Relaxed crystal structures

YCu (Pm-3m), relaxed in r2SCAN+rVV10:
{"group": "Pm-3m", "cell": {"a": 3.448}, "sites": [["Y", "1a", 0, 0, 0], ["Cu", "1b", 0.5, 0.5, 0.5]]}

NaHg (Pm-3m), relaxed in r2SCAN+rVV10:
{"group": "Pm-3m", "cell": {"a": 3.634}, "sites": [["Na", "1a", 0, 0, 0], ["Hg", "1b", 0.5, 0.5, 0.5]]}

LuCu (Pm-3m), relaxed in r2SCAN+rVV10:
{"group": "Pm-3m", "cell": {"a": 3.345}, "sites": [["Lu", "1a", 0, 0, 0], ["Cu", "1b", 0.5, 0.5, 0.5]]}

KHg (Pm-3m), relaxed in r2SCAN+rVV10:
{"group": "Pm-3m", "cell": {"a": 4.109}, "sites": [["K", "1a", 0, 0, 0], ["Hg", "1b", 0.5, 0.5, 0.5]]}

ScNi (Pm-3m), relaxed in r2SCAN+rVV10:
{"group": "Pm-3m", "cell": {"a": 3.136}, "sites": [["Sc", "1a", 0, 0, 0], ["Ni", "1b", 0.5, 0.5, 0.5]]}

HfCo (Pm-3m), relaxed in PBEsol:
{"group": "Pm-3m", "cell": {"a": 3.115}, "sites": [["Hf", "1a", 0, 0, 0], ["Co", "1b", 0.5, 0.5, 0.5]]}

LuCu (Pm-3m), relaxed in PBEsol:
{"group": "Pm-3m", "cell": {"a": 3.335}, "sites": [["Lu", "1a", 0, 0, 0], ["Cu", "1b", 0.5, 0.5, 0.5]]}

LuCu (Pnma), relaxed in r2SCAN+rVV10:
{"group": "Pnma", "cell": {"a": 6.871, "b": 4.363, "c": 5.191}, "sites": [["Lu", "4c", 0.1821, 0.25, 0.1388], ["Cu", "4c", 0.0319, 0.25, 0.6311]]}

LuCu (Cmcm), relaxed in r2SCAN+rVV10:
{"group": "Cmcm", "cell": {"a": 3.536, "b": 10.053, "c": 4.373}, "sites": [["Lu", "4c", 0, 0.1408, 0.25], ["Cu", "4c", 0, 0.4264, 0.25]]}
